Relaxed structures: amorphous In31Ga29Zn29Sn11 oxide

A learned potential made each cell by melting and quenching, and DFT then relaxed it at 0 K.

A cell of the glass, with its volume free (Ga12In12O58Sn5Zn12), relaxed in r2SCAN+rVV10:
99
Lattice="10.7067 0 0 0 10.7067 0 0 0 10.7067" pbc="T T T"
Ga 9.919 1.66 -0.001
In 3.111 5.263 0.005
O 9.764 5.911 0.001
Ga 10.286 7.65 0.113
Ga 0.299 4.289 0.191
O 0.971 2.155 0.419
Ga 5.589 3.998 0.393
In 2.496 8.561 0.542
O 5.192 6.273 0.59
O 9.488 3.433 0.765
O 6.418 10.442 0.903
O 8.539 0.975 1.074
O 8.956 8.515 1.077
O 1.454 5.173 1.321
In 2.835 1.611 1.428
O 3.908 3.763 1.409
Ga 6.692 1.565 1.589
In 8.371 5.006 1.558
O 0.68 7.982 1.56
Ga 4.847 9.922 1.765
O 6.703 3.636 2.01
O 2.897 10.054 2.01
O 3.117 7.132 2.126
O 4.871 1.101 2.203
Ga 5.31 6.816 2.389
O 7.24 6.433 2.653
Zn 10.08 8.973 2.744
Sn 1.276 6.507 2.848
Zn 9.116 1.597 2.898
O 5.216 8.602 2.98
O 9.92 5.737 3.054
O 10.149 0.047 3.419
O 7.279 1.536 3.463
O 2.589 2.141 3.451
O 10.48 2.733 3.525
In 3.528 4.107 3.515
Zn 3.245 8.642 3.606
O 4.801 5.747 3.842
Ga 6.72 3.272 3.869
Zn 0.976 1.218 4.012
Zn 4.409 1.324 4.079
O 1.255 8.134 4.063
O 1.722 5.044 4.192
Sn 8.317 6.617 4.347
O 8.926 8.49 4.279
O 5.065 3.068 4.633
O 8.061 4.314 4.622
Sn 10.516 4.326 4.612
O 3.688 0.041 5.225
In 9.327 10.317 5.347
O 3.678 8.104 5.528
O 0.898 0.112 5.607
O 9.835 5.982 5.586
Zn 1.652 8.921 5.702
In 4.924 6.482 5.83
O 7.046 6.501 5.993
O 7 9.902 6.158
O 8.855 1.531 6.272
O 0.549 3.412 6.29
In 4.898 9.547 6.447
Zn 7.583 4.563 6.539
In 2.516 0.924 6.737
O 3.949 5.047 6.843
In 7.058 1.082 7.231
Zn 2.027 4.486 7.222
O 9.564 9.458 7.246
Ga 10.025 2.513 7.419
Ga 10.067 5.929 7.434
O 1.155 6.217 7.37
O 6.489 3.188 7.533
O 4.934 0.603 7.641
O 3.07 2.724 7.562
O 2.073 9.438 7.573
O 9.122 4.323 7.73
In 7.559 8.509 7.697
Ga 4.682 3.649 7.803
O 5.404 7.931 7.845
O 0.815 1.266 8.122
O 8.985 7.109 8.305
Zn 2.139 7.53 8.251
Sn 0.29 10.032 8.461
O 7.205 10.508 8.946
O 9.15 2.073 9.032
Zn 7.725 3.267 9.342
Zn 2.072 2.367 9.362
O 4.545 4.246 9.533
O 1.507 4.283 9.456
In 5.182 0.458 9.731
Zn 7.977 6.332 9.713
O 3.269 7.114 9.717
O 0.845 8.399 9.657
Ga 5.172 7.648 9.823
O 7.068 8.06 9.899
O 10.005 10.474 10.126
O 3.292 1.11 10.184
O 7.215 4.777 10.378
O 6.221 2.225 10.517
O 4.443 9.242 10.605
Sn 8.072 9.886 10.69

A cell of the glass, with its volume free (Ga12In14O59Sn4Zn12), relaxed in r2SCAN+rVV10:
101
Lattice="10.8093 0 0 0 10.8093 0 0 0 10.8093" pbc="T T T"
O 8.047 2.107 0.047
Zn 8.457 0.293 0.108
Zn 0.836 1.863 0.283
O 9.141 4.884 0.27
O 2.046 3.625 0.355
O 5.123 2.38 0.626
Ga 4.718 6.488 0.918
O 6.776 10.343 0.906
Zn 10.73 5.967 1.148
Ga 8.806 3.294 1.2
In 10.487 9.051 1.262
In 2.726 9.805 1.338
O 1 0.242 1.439
Zn 5.359 0.756 1.549
Zn 5.812 4.079 1.512
O 4.521 8.229 1.525
O 6.641 6.248 1.568
O 10.44 2.621 1.735
O 9.516 7.311 1.906
O 1.489 8.331 2.04
Ga 2.546 4.213 2.088
O 4.225 5.067 2.094
O 9.297 10.586 2.071
O 1.269 5.492 2.45
O 7.483 3.733 2.474
Zn 7.583 10.238 2.734
Ga 10.436 1.066 2.765
O 4.14 10.448 2.819
O 2.771 2.647 3.015
In 7.921 6.726 3.125
O 6.316 0.79 3.345
Ga 4.999 8.779 3.274
O 6.881 8.595 3.508
In 1.977 7.024 3.649
O 9.038 1.806 4.067
In 6.995 2.544 4.153
O 3.934 7.659 4.308
O 0.546 0.774 4.391
Ga 4.697 0.596 4.49
Sn 1.959 2.223 4.727
O 6.526 6.09 4.716
Zn 9.691 3.527 4.814
O 9.197 6.254 4.839
O 0.676 3.826 4.931
O 2.858 5.405 4.994
O 9.276 9.374 4.983
O 1.049 8.206 5.141
O 2.98 0.539 5.226
O 5.125 2.298 5.174
O 5.264 9.763 5.24
O 7.899 3.828 5.535
Sn 4.684 6.02 5.471
In 7.225 9.183 5.616
Zn 1.649 10.012 5.695
In 9.632 0.546 5.755
Sn 10.054 7.787 5.953
Ga 7.778 5.741 6.105
O 7.635 0.315 6.306
Zn 4.109 8.77 6.36
In 1.525 4.915 6.561
O 2.279 2.777 6.702
O 5.329 4.671 6.838
O 8.022 7.61 6.816
O 9.778 2.409 6.933
O 5.057 7.262 7.018
O 0.586 0.249 7.18
In 4.513 2.734 7.194
O 0.088 6.418 7.215
Ga 8.106 3.147 7.301
O 2.569 9.085 7.365
Zn 6.472 0.399 7.835
O 4.577 0.71 7.813
O 8.305 4.926 7.774
O 10.076 8.872 7.821
Sn 0.724 2.117 8.049
O 2.646 5.972 7.994
O 6.68 2.364 8.103
O 0.708 4.051 8.575
In 1.494 7.619 8.575
In 4.854 5.76 8.695
Ga 8.411 8.485 8.683
O 6.946 9.602 8.798
In 3.037 10.563 8.786
O 3.798 3.808 8.937
In 9.911 5.429 9.014
Ga 10.719 10.249 9
O 2.173 1.528 9.42
O 10.424 1.228 9.528
Ga 2.219 4.926 9.717
O 8.626 6.979 9.658
O 1.404 9.374 9.78
Zn 6.489 2.768 9.983
O 0.736 6.241 10.112
O 5.87 7.141 10.069
O 6.257 4.657 10.225
O 9.421 9.569 10.245
Zn 3.573 2.533 10.372
O 3.484 6.182 10.382
In 5.727 9.113 10.495
O 4.045 10.361 10.607
Ga 7.448 6.02 10.697

A cell of the glass, with its volume free (Ga12In12O58Sn5Zn12), relaxed in r2SCAN+rVV10:
99
Lattice="10.9112 0 0 0 10.9112 0 0 0 10.9112" pbc="T T T"
O 7.798 7.865 0.201
O 3.741 1.716 0.316
Zn 8.474 3.738 0.444
Ga 4.137 8.914 0.516
O 0.257 6.061 0.565
O 5.618 10.07 0.639
In 9.643 8.534 0.707
O 6.861 2.589 0.865
O 1.285 1.111 1.147
O 3.301 7.22 1.099
O 0.727 8.816 1.111
Sn 8.164 0.97 1.17
O 9.522 2.441 1.228
O 9.576 10.46 1.609
O 5.996 5.64 1.751
Ga 0.534 10.528 1.797
In 2.857 2.339 2.223
O 3.665 9.939 2.157
O 4.209 3.858 2.325
Zn 6.089 3.642 2.425
Zn 10.771 5.96 2.415
In 7.354 7.031 2.363
O 9.396 7.419 2.548
Ga 5.586 10.127 2.548
In 3.819 5.856 2.588
O 7 0.43 2.713
O 1.235 3.478 2.754
Zn 10.484 2.59 2.917
O 5.973 8.371 2.961
O 1.561 6.332 3.416
O 0.977 10.13 3.529
O 10.028 4.582 3.624
O 7.329 3.114 3.84
O 2.879 1.327 4.035
Sn 2.953 10.295 3.982
O 9.754 1.344 4.231
In 7.735 1.063 4.542
Ga 8.425 4.436 4.474
O 4.55 6.316 4.462
O 7.834 6.257 4.454
Zn 9.229 7.797 4.499
O 4.991 10.344 4.491
In 1.1 4.522 4.599
Zn 5.091 8.195 4.72
Ga 1.569 7.517 4.877
O 8.563 9.627 4.92
O 3.066 3.862 4.97
O 3.022 8.607 4.983
In 10.572 10.5 5.135
O 10.887 8.254 5.444
In 2.409 2.137 5.998
Sn 3.895 5.299 6.06
O 1.874 6.083 6.079
O 6.364 8.115 6.247
O 1.257 0.4 6.275
O 0.565 3.335 6.271
O 8.609 4.403 6.318
Zn 5.135 0.006 6.377
O 7.113 0.435 6.429
O 5.751 4.497 6.42
In 7.224 6.057 6.507
O 4.295 1.659 6.718
Ga 7.919 9.343 6.686
O 8.911 7.603 7.223
Ga 9.998 3.701 7.324
O 9.698 10.221 7.361
Ga 5.175 3.067 7.494
O 4.119 6.787 7.456
O 3.469 3.971 7.705
Ga 10.501 8.549 7.674
O 1.423 8.696 7.719
O 4.232 9.765 7.736
Zn 0.102 0.836 7.82
Zn 2.204 6.97 7.773
O 9.574 2.07 8.121
Sn 5.438 8.152 8.117
In 7.789 0.994 8.38
O 6.978 9.554 8.373
O 6.784 6.5 8.52
Ga 2.561 9.924 8.498
O 10.128 4.976 8.653
O 6.246 2.354 8.791
O 1.681 0.567 8.976
In 8.844 6.57 9.226
Ga 3.092 4.466 9.437
O 2.061 6.044 9.46
O 10.43 7.975 9.58
O 1.721 3.356 10.048
Zn 0.363 4.693 10.124
O 5.171 7.861 10.105
O 4.716 4.408 10.216
O 2.718 9.053 10.167
O 8.09 0.208 10.273
Zn 6.954 9.452 10.345
Ga 2.087 1.567 10.448
In 6.011 5.961 10.531
Zn 5.335 2.515 10.555
O 8.02 5.306 10.663
Sn 1.611 7.455 10.867

A cell of the glass, with its volume free (Ga12In14O59Sn4Zn12), relaxed in r2SCAN+rVV10:
101
Lattice="10.8432 0 0 0 10.8432 0 0 0 10.8432" pbc="T T T"
O 8.862 2.822 0.134
Zn 6.327 7.537 0.16
O 9.665 0.263 0.324
In 0.646 6.384 0.384
Zn 2.987 8.562 0.369
In 4.584 0.495 0.538
Ga 8.089 10.065 0.598
Ga 2.286 3.176 0.776
Ga 0.315 10.097 0.879
O 9.611 5.554 1.063
O 6.284 4.169 1.294
O 2.584 6.786 1.335
O 0.028 8.32 1.342
Zn 9.042 7.463 1.402
O 3.764 9.845 1.611
O 5.872 1.541 1.735
In 9.973 2.016 1.739
O 7.1 7.076 1.828
O 1.01 2.68 1.991
Zn 7.676 5.206 1.984
O 3.471 3.622 2.167
O 8.023 9.964 2.426
Ga 5.217 3.169 2.452
O 0.454 10.769 2.635
Zn 2.826 6.519 3.268
In 7.109 0.852 3.409
O 8.885 2.013 3.43
O 9.335 7.498 3.519
In 7.121 8.291 3.465
In 0.076 8.754 3.529
O 4.852 7.552 3.642
In 3.939 9.46 3.573
Zn 1.892 3.446 3.695
O 8.325 4.904 3.718
O 1.199 5.352 3.888
O 6.102 2.696 4.041
Zn 10.039 5.667 4.037
O 2.103 8.308 3.96
O 5.837 10.163 4.107
Ga 1.161 0.569 4.276
Ga 7.126 4.049 4.735
O 2.884 0.048 4.822
O 0.5 2.184 4.818
O 3.39 2.855 4.905
O 3.331 5.936 5.247
O 0.288 10.008 5.226
O 8.151 0.341 5.313
Ga 9.422 1.76 5.274
O 5.721 5.076 5.32
O 6.943 7.922 5.495
Sn 5.098 7.001 5.599
Ga 1.456 5.654 5.84
Ga 4 4.238 5.935
O 10.471 5.102 5.896
Zn 3.951 1.316 5.954
In 2.186 9.034 6.028
O 8.212 3.196 6.058
In 6.663 9.922 6.07
O 4.243 8.741 6.39
O 1.25 7.286 6.715
O 5.603 0.723 6.929
O 10.209 1.412 7.009
O 2.238 4.359 6.978
Ga 9.151 4.613 7.002
Zn 10.42 10.333 7.051
Zn 6.944 2.275 7.321
O 5.158 3.5 7.33
O 7.864 5.868 7.35
In 0.978 2.803 7.42
O 4.962 6.492 7.605
O 2.993 1.777 7.786
O 1.498 9.962 7.764
O 9.901 8.772 7.968
O 6.6 9.03 8.084
O 7.88 0.801 8.406
O 10.042 3.747 8.4
Sn 6.167 5.117 8.381
Ga 0.515 7.637 8.377
Zn 4.602 8.324 8.377
In 8.29 7.669 8.628
Sn 6.1 0 8.867
Ga 4.175 2.79 8.907
O 7.395 3.612 8.935
Sn 2.258 0.357 9.122
In 9.515 1.72 9.204
O 0.732 1.667 9.303
O 10.151 6.493 9.333
O 4.124 10.278 9.271
O 5.549 1.779 9.702
O 4.613 4.447 9.666
O 1.852 7.38 9.663
O 7.184 6.161 9.837
In 8.999 4.804 10.005
In 3.371 5.921 10.312
O 4.579 7.659 10.258
O 3.131 1.891 10.528
O 1.729 4.599 10.598
O 8.314 8.437 10.648
O 1.754 10.069 10.677
Zn 6.784 2.869 10.803
O 6.403 10.314 10.786

A cell of the glass, with its volume free (Ga12In12O58Sn5Zn12), relaxed in r2SCAN+rVV10:
99
Lattice="10.6717 0 0 0 10.6717 0 0 0 10.6717" pbc="T T T"
O 6.101 0.958 0.361
In 7.429 4.815 0.446
O 1.56 7.587 0.387
O 3.181 2.328 0.501
Sn 5.268 7.478 0.464
Zn 8.15 0.763 0.687
O 9.01 9.628 0.67
Zn 5.049 2.656 0.847
O 0.925 4.752 1.083
Zn 8.007 8.009 1.219
O 6.306 9.067 1.214
In 0.462 9.093 1.333
O 0.647 1.635 1.458
O 9.679 7.008 1.548
In 2.502 6.03 1.605
O 2.63 10.027 1.56
O 5.879 4.16 1.658
Ga 2.641 1.214 1.935
Zn 10.599 3.436 1.984
O 8.746 4.266 2.021
Sn 5.94 0.083 2.266
O 4.433 7.131 2.283
O 7.685 1.027 2.531
O 4.449 1.29 2.686
O 7.122 6.448 2.744
O 3.387 4.713 2.989
In 3.38 8.839 3.106
O 0.149 9.922 3.14
Sn 5.326 5.363 3.177
Sn 9.112 5.973 3.244
O 1.885 7.398 3.233
In 7.838 2.888 3.575
Ga 0.093 1.008 3.671
O 9.994 2.682 3.733
O 5.564 9.364 3.727
O 1.966 1.609 3.769
O 0.266 5.266 4.122
Zn 6.953 7.912 4.25
O 6.028 3.867 4.342
O 8.909 7.682 4.3
In 2.243 3.799 4.406
O 8.466 4.718 4.817
Ga 1.265 6.696 4.812
Zn 10.093 9.116 4.79
O 5.521 6.501 4.876
O 3.25 9.769 4.935
O 7.11 1.674 5.105
O 9.955 0.377 5.28
Ga 3.107 1.059 5.373
O 3.696 2.857 5.508
Ga 5.173 9.758 5.548
Ga 5.551 2.522 5.708
Ga 9.963 4.096 5.731
Zn 6.815 5.185 5.82
O 2.484 5.652 5.813
O 0.744 8.099 5.888
O 7.068 9.268 5.93
O 0.944 3.179 6.009
O 4.858 0.768 6.164
Zn 4.141 6.638 6.222
In 8.046 0.426 6.406
Zn 2.283 9.278 6.627
O 1.993 0.506 6.73
O 4.773 8.437 6.826
O 9.165 2.738 7.027
O 10.417 5.406 7.014
In 0.197 1.343 7.078
O 6.262 3.703 7.101
O 7.282 6.484 7.182
Ga 6.545 8.112 7.394
In 1.745 4.366 7.564
Zn 0.584 7.223 7.681
O 9.573 10.508 7.736
O 4.443 6.004 8.028
Zn 8.818 5.925 8.077
O 6.955 1.138 8.152
O 2.19 8.269 8.246
O 3.476 3.419 8.359
Ga 5.075 4.334 8.44
Sn 7.884 2.845 8.621
O 1.068 2.244 8.948
O 7.062 9.08 8.867
O 1.585 5.814 8.978
O 9.807 7.375 9.041
O 3.632 0.371 9.115
Ga 3.183 6.906 9.148
In 9.185 9.345 9.298
In 5.609 10.542 9.269
Ga 2.903 2.006 9.363
O 8.787 4.553 9.479
O 6.228 3.592 9.732
O 4.304 8.556 9.81
Zn 2.5 9.574 9.798
O 9.056 1.835 10.088
O 0.626 10.229 10.108
Ga 0.178 1.369 10.346
In 0.044 6.113 10.496
O 3.937 5.987 10.645
O 7.025 6.762 10.593

A cell of the glass, with its volume free (Ga13In13O59Sn4Zn12), relaxed in r2SCAN+rVV10:
101
Lattice="10.7288 0 0 0 10.7288 0 0 0 10.7288" pbc="T T T"
Zn 5.3 9.427 0.006
O 7.234 8.892 0.113
In 1.633 3.492 0.239
O 9.665 10.426 0.257
O 4.688 0.434 0.412
O 6.21 6.301 0.551
O 7.375 1.141 0.717
O 1.193 7.195 0.826
Ga 2.192 8.728 0.771
O 9.003 7.008 0.91
O 3.089 5.17 1.025
O 5.694 3.487 1.076
Ga 7.248 4.594 1.079
O 3.966 8.148 1.114
Sn 9.368 1.434 1.379
In 8.858 8.981 1.641
O 8.506 3.229 1.878
O 0.477 4.273 1.923
O 3.013 2.643 1.96
O 2.065 10.069 1.991
In 3.658 0.666 2.164
Zn 6.629 7.065 2.328
Ga 4.157 4.2 2.363
Sn 1.523 5.938 2.407
O 0.286 1.362 2.565
In 6.737 2.058 2.587
O 7.553 5.329 2.796
O 8.374 0.616 3.013
Zn 3.994 7.747 2.994
O 5.034 6.063 3.063
Zn 1.461 2.824 3.218
O 10.223 9.103 3.217
O 7.526 8.422 3.347
O 5.427 0.674 3.356
In 9.53 4.484 3.389
O 2.122 7.535 3.42
O 2.735 4.691 3.607
Sn 0.942 10.42 3.63
O 5.467 3.458 3.714
O 10.574 6.284 3.712
O 2.714 0.681 4.241
Ga 6.172 5.141 4.285
Zn 9.155 7.747 4.324
O 4.43 8.857 4.454
O 8.652 2.971 4.63
Ga 8.937 1.13 4.697
In 6.338 9.841 4.675
Zn 4.565 1.948 4.823
O 0.63 3.628 4.791
Ga 1.07 7.396 5.025
O 10.625 0.626 5.163
O 7.839 5.537 5.281
O 1.526 9.293 5.354
Ga 2.266 4.423 5.461
Ga 3.397 10.076 5.644
O 7.656 0.427 5.745
Zn 4.025 7.181 5.684
O 5.298 5.754 5.903
O 2.287 6.266 5.886
O 4.948 0.415 6.001
O 3.616 3.148 5.995
O 10.171 7.616 5.986
Ga 8.075 3.898 6.137
O 6.679 8.534 6.281
Zn 0.12 3.084 6.565
O 6.467 3.217 6.554
Zn 7.12 6.724 6.579
Ga 0.613 10.682 6.729
O 3.929 8.659 6.953
In 6.451 1.202 7.314
O 1.724 3.983 7.306
O 9.385 4.061 7.343
O 2.461 10.712 7.319
In 4.861 4.283 7.387
O 0.434 1.579 7.735
Ga 10.443 8.005 7.776
In 2.704 2.104 7.877
Ga 5.667 8.684 7.875
O 10.397 9.823 8.06
Zn 1.8 5.595 8.325
O 1.461 7.511 8.257
O 6.528 6.99 8.419
Ga 2.752 8.887 8.425
O 4.786 2.38 8.472
O 6.291 10.274 8.661
O 3.758 5.306 8.814
O 7.712 1.877 8.955
O 9.413 7.102 8.952
In 9.276 3.457 9.278
O 4.37 8.32 9.353
In 0.561 0.475 9.648
O 0.491 4.777 9.721
Zn 7.874 10.653 9.843
O 2.232 1.857 9.894
O 1.947 9.652 9.936
Sn 7.721 6.987 10.023
O 8.004 4.849 10.138
In 5.781 1.965 10.249
In 4.272 6.441 10.454
Zn 10.528 6.407 10.48
O 10.371 2.245 10.565
